Relaxed structures from a DFT study of one Ca atom on free-standing monolayer 1H-TaS2 with one Ta vacancy

They can include metastable forms and reference structures, such as a clean host or a free molecule. Learned potentials proposed many of the starting structures, and made any amorphous part.

A slab (CaS32Ta15), relaxed in rev-vdW-DF2:
48
Lattice="13.3021 0 0 -6.6511 11.52 0 0 0 17" pbc="T T F"
S -3.255 7.622 6.034
S -1.577 10.527 6.035
S 6.696 1.913 6.128
S 3.307 1.98 6.086
S 5.002 4.791 6.144
S 8.343 4.764 6.129
S 6.589 7.665 6.087
S 0.013 1.945 6.244
S -1.667 4.772 6.215
S 1.687 4.799 6.156
S 0.044 7.655 6.181
S 3.338 7.657 6.155
S 4.973 10.535 6.243
S -4.976 10.552 6.198
S 1.684 10.576 6.214
S 10.058 1.872 6.327
Ta 3.498 0.073 7.539
Ta 8.336 8.454 7.54
Ta 6.62 0.022 7.703
Ta 1.597 2.921 7.731
Ta 5.035 2.868 7.693
Ta 8.275 2.901 7.726
Ta 0.031 5.717 7.747
Ta 6.684 5.724 7.693
Ta 3.328 5.758 7.707
Ta 9.942 5.776 7.703
Ta -1.671 8.643 7.652
Ta 1.716 8.634 7.746
Ta 4.919 8.676 7.73
Ta -1.502 2.907 7.816
Ta 3.381 11.367 7.815
S -5.399 10.797 8.251
S 3.313 1.867 9.216
S -3.342 7.741 9.225
S -0.025 7.695 9.247
S 6.689 7.716 9.215
S -1.724 10.542 9.224
S 6.65 1.908 9.294
S 9.977 1.919 9.317
S 1.719 4.831 9.304
S 5.014 4.784 9.26
S 8.324 4.806 9.293
S -1.701 4.885 9.302
S 3.327 7.614 9.304
S 1.57 10.549 9.302
S 0.085 2.229 9.583
S 4.764 10.331 9.582
Ca 11.707 0.92 10.966

A slab (CaS32Ta15), relaxed in rev-vdW-DF2:
48
Lattice="13.3021 0 0 -6.6511 11.52 0 0 0 17" pbc="T T F"
S 4.837 10.459 5.973
S 6.656 1.897 6.123
S 9.98 1.919 6.087
S -0.018 2.026 6.07
S 1.681 4.814 6.126
S 5.027 4.803 6.147
S 8.312 4.82 6.118
S -1.714 4.878 6.124
S 3.347 7.676 6.139
S 1.598 10.571 6.119
S 3.292 1.835 6.222
S -3.341 7.74 6.22
S -0.036 7.712 6.157
S 6.698 7.758 6.236
S -1.726 10.546 6.167
S -5.525 10.841 7.375
Ta -1.61 2.904 7.583
Ta 1.619 2.905 7.641
Ta 3.419 11.418 7.591
Ta 5.038 2.882 7.695
Ta 8.299 2.905 7.663
Ta 6.699 5.747 7.73
Ta -0.009 5.777 7.663
Ta 3.34 5.771 7.665
Ta 9.915 5.763 7.726
Ta 1.671 8.655 7.68
Ta 4.953 8.719 7.74
Ta -0.023 11.5 7.704
Ta -1.687 8.672 7.772
Ta 8.356 8.479 7.903
Ta -3.165 11.475 7.851
S 10.032 1.89 9.142
S -0.022 1.945 9.249
S -1.654 4.783 9.222
S 1.673 4.843 9.245
S 3.325 7.651 9.247
S 1.687 10.575 9.214
S 3.322 1.95 9.307
S 6.696 1.914 9.257
S 4.999 4.797 9.257
S 8.325 4.756 9.299
S 0.03 7.661 9.252
S 4.886 10.51 9.309
S -3.241 7.607 9.396
S 6.61 7.668 9.366
S -4.906 10.505 9.355
S -1.569 10.552 9.402
Ca 1.504 2.93 11.027

A slab (CaS32Ta15), relaxed in rev-vdW-DF2:
48
Lattice="13.3021 0 0 -6.6511 11.52 0 0 0 17" pbc="T T F"
S 4.814 10.448 6.024
S 6.663 1.899 6.201
S 9.997 1.912 6.17
S -0.005 2.01 6.165
S 1.68 4.798 6.212
S 5.017 4.796 6.217
S 8.308 4.807 6.173
S -1.693 4.876 6.249
S -0.026 7.697 6.24
S 3.348 7.66 6.205
S -1.721 10.547 6.247
S 1.6 10.562 6.211
S 3.294 1.855 6.273
S -3.337 7.753 6.273
S 6.682 7.752 6.269
S -5.451 10.802 7.3
Ta -1.593 2.876 7.661
Ta 8.32 2.902 7.735
Ta 3.325 5.77 7.746
Ta 3.433 11.399 7.679
Ta 1.645 2.899 7.751
Ta 5.024 2.874 7.771
Ta 0.038 5.783 7.763
Ta 6.705 5.764 7.779
Ta 9.881 5.786 7.775
Ta 1.689 8.633 7.761
Ta -1.669 8.656 7.837
Ta 4.941 8.72 7.786
Ta -0.026 11.504 7.782
Ta 3.493 0.017 7.928
Ta 8.329 8.455 7.948
S 10.04 1.885 9.227
S 0.011 1.877 9.313
S 6.702 1.918 9.328
S -1.711 4.816 9.298
S 5.011 4.803 9.314
S 0.031 7.67 9.347
S 3.344 7.657 9.324
S -4.957 10.53 9.329
S 1.687 10.57 9.285
S 3.319 1.958 9.388
S 1.73 4.831 9.362
S 8.311 4.761 9.359
S -3.256 7.628 9.448
S 6.599 7.667 9.423
S 4.894 10.502 9.384
S -1.578 10.542 9.464
Ca -0.031 3.807 10.976

A slab (CaS32Ta15), relaxed in rev-vdW-DF2:
48
Lattice="13.3021 0 0 -6.6511 11.52 0 0 0 17" pbc="T T F"
S 4.772 10.438 5.957
S 6.621 1.914 6.233
S 9.994 1.946 6.237
S -1.676 4.809 6.232
S 4.968 4.783 6.228
S 8.317 4.81 6.193
S 3.315 7.63 6.185
S -3.329 7.672 6.232
S 6.678 7.697 6.239
S 1.613 10.576 6.185
S 1.678 4.738 6.274
S -0.006 7.676 6.277
S -1.714 10.602 6.277
S -0.035 1.849 6.399
S 3.247 1.874 6.443
S -5.067 10.564 6.399
Ta 1.733 8.679 7.749
Ta 4.973 8.76 7.706
Ta 3.439 11.442 7.698
Ta -1.586 2.905 7.801
Ta 5.025 2.916 7.834
Ta 8.279 2.92 7.769
Ta 0.009 5.694 7.809
Ta 6.653 5.723 7.771
Ta 3.321 5.778 7.784
Ta 9.969 5.761 7.775
Ta -4.932 8.689 7.808
Ta -1.713 8.673 7.809
Ta 0.01 11.503 7.78
Ta 1.522 2.907 7.926
Ta -3.387 11.384 7.923
S 5.078 10.613 9.238
S 9.987 1.892 9.278
S 0.035 7.699 9.293
S 3.378 7.714 9.309
S 6.629 7.714 9.288
S 1.72 10.593 9.302
S 3.329 1.923 9.449
S 6.682 1.906 9.364
S 4.991 4.838 9.374
S 8.319 4.808 9.354
S -1.699 4.859 9.358
S 1.704 4.894 9.405
S -3.296 7.624 9.363
S -1.565 10.551 9.399
S -0.087 2.289 9.684
S -4.717 10.309 9.686
Ca 1.506 0.876 11.043

A slab (CaS32Ta15), relaxed in rev-vdW-DF2:
48
Lattice="13.3021 0 0 -6.6511 11.52 0 0 0 17" pbc="T T F"
S -4.801 10.452 6.844
S 6.642 1.912 6.934
S -0.004 2.14 6.852
S 1.686 4.846 6.926
S 4.981 4.805 6.928
S 8.319 4.81 6.934
S -1.69 4.852 6.935
S -3.299 7.639 6.927
S 3.295 7.634 6.926
S 4.797 10.453 6.852
S -1.614 10.557 6.929
S 1.605 10.558 6.932
S 3.294 1.899 6.986
S 9.993 1.911 6.991
S 0 7.68 6.995
S 6.653 7.716 6.983
Ca 0.001 -0.001 8.483
Ta -1.595 2.948 8.506
Ta 5.009 2.909 8.508
Ta 8.259 2.911 8.506
Ta 1.616 2.956 8.506
Ta 0.01 5.707 8.508
Ta 6.637 5.727 8.507
Ta -3.326 5.767 8.508
Ta 3.332 5.756 8.507
Ta 4.899 8.645 8.502
Ta -4.892 8.662 8.504
Ta -1.707 8.664 8.507
Ta 1.713 8.658 8.507
Ta -3.3 11.422 8.506
Ta 3.297 11.431 8.506
Ta -0.005 11.517 8.507
S 3.294 1.899 10.027
S 9.993 1.911 10.02
S 0 7.681 10.02
S 6.653 7.718 10.025
S 6.643 1.912 10.08
S -0.003 2.125 10.149
S -1.691 4.849 10.081
S 1.687 4.845 10.088
S 4.982 4.805 10.086
S 8.318 4.809 10.08
S -3.301 7.641 10.087
S 3.298 7.637 10.086
S 4.809 10.459 10.146
S -1.615 10.558 10.085
S 1.607 10.56 10.081
S -4.813 10.458 10.156

A slab (CaS32Ta15), relaxed in rev-vdW-DF2:
48
Lattice="13.3021 0 0 -6.6511 11.52 0 0 0 17" pbc="T T F"
Ca 13.296 -0.001 6.201
S -0.004 2.279 7.407
S -4.672 10.377 7.387
S 4.66 10.377 7.386
S 4.976 4.806 7.65
S 3.288 1.902 7.673
S 6.646 1.909 7.659
S 10.003 1.907 7.684
S -1.692 4.844 7.677
S 1.691 4.846 7.667
S 8.323 4.807 7.658
S -3.299 7.63 7.665
S 3.295 7.627 7.662
S 0.002 7.676 7.734
S 6.649 7.72 7.664
S -1.609 10.562 7.667
S 1.604 10.561 7.671
Ta -1.551 2.885 9.218
Ta 1.567 2.901 9.206
Ta 4.994 2.899 9.22
Ta 8.284 2.896 9.222
Ta 0.005 5.692 9.242
Ta 6.638 5.746 9.216
Ta -3.325 5.766 9.244
Ta 3.328 5.759 9.243
Ta -4.927 8.727 9.195
Ta -1.719 8.671 9.236
Ta 1.723 8.671 9.238
Ta 4.921 8.715 9.192
Ta -3.372 11.422 9.202
Ta 3.373 11.42 9.207
Ta -0.005 11.517 9.244
S 0.002 1.938 10.737
S 3.289 1.898 10.718
S 9.998 1.905 10.721
S 6.65 7.726 10.71
S -4.979 10.554 10.724
S 4.985 10.559 10.713
S 6.644 1.925 10.793
S -1.694 4.793 10.796
S 1.69 4.792 10.799
S 4.993 4.8 10.797
S 8.306 4.803 10.792
S -3.354 7.67 10.79
S 0 7.681 10.754
S 3.351 7.666 10.793
S -1.666 10.588 10.791
S 1.657 10.591 10.791

A slab (CaS32Ta15), relaxed in rev-vdW-DF2:
48
Lattice="13.3021 0 0 -6.6511 11.52 0 0 0 17" pbc="T T F"
S 6.628 1.936 6.206
S -1.71 4.798 6.208
S 1.672 4.796 6.203
S 4.975 4.808 6.201
S 8.29 4.813 6.207
S -3.368 7.676 6.207
S -0.017 7.689 6.243
S 3.331 7.671 6.201
S -1.685 10.598 6.205
S 1.639 10.6 6.203
S -0.016 1.932 6.285
S 3.268 1.907 6.286
S 9.984 1.918 6.28
S 6.634 7.731 6.283
S -4.993 10.558 6.27
S 4.96 10.56 6.27
Ta 6.629 0.005 7.752
Ta -1.567 2.898 7.792
Ta 1.549 2.912 7.804
Ta 4.977 2.91 7.779
Ta 8.268 2.908 7.777
Ta -0.012 5.7 7.759
Ta 3.312 5.767 7.756
Ta 6.621 5.754 7.781
Ta 9.96 5.775 7.757
Ta -4.944 8.736 7.798
Ta -1.735 8.681 7.761
Ta 1.708 8.68 7.756
Ta 4.906 8.721 7.797
Ta -3.389 11.432 7.799
Ta 3.359 11.43 7.785
S 3.274 1.911 9.331
S 6.631 1.917 9.339
S 9.984 1.914 9.316
S 4.96 4.816 9.35
S 8.305 4.818 9.342
S -1.708 4.86 9.328
S 1.675 4.863 9.336
S -3.317 7.643 9.333
S 3.281 7.641 9.333
S -0.013 7.688 9.262
S 6.631 7.731 9.329
S -1.625 10.571 9.331
S 1.59 10.572 9.322
S -0.021 2.306 9.612
S -4.692 10.39 9.607
S 4.654 10.393 9.598
Ca 13.281 0.017 10.799
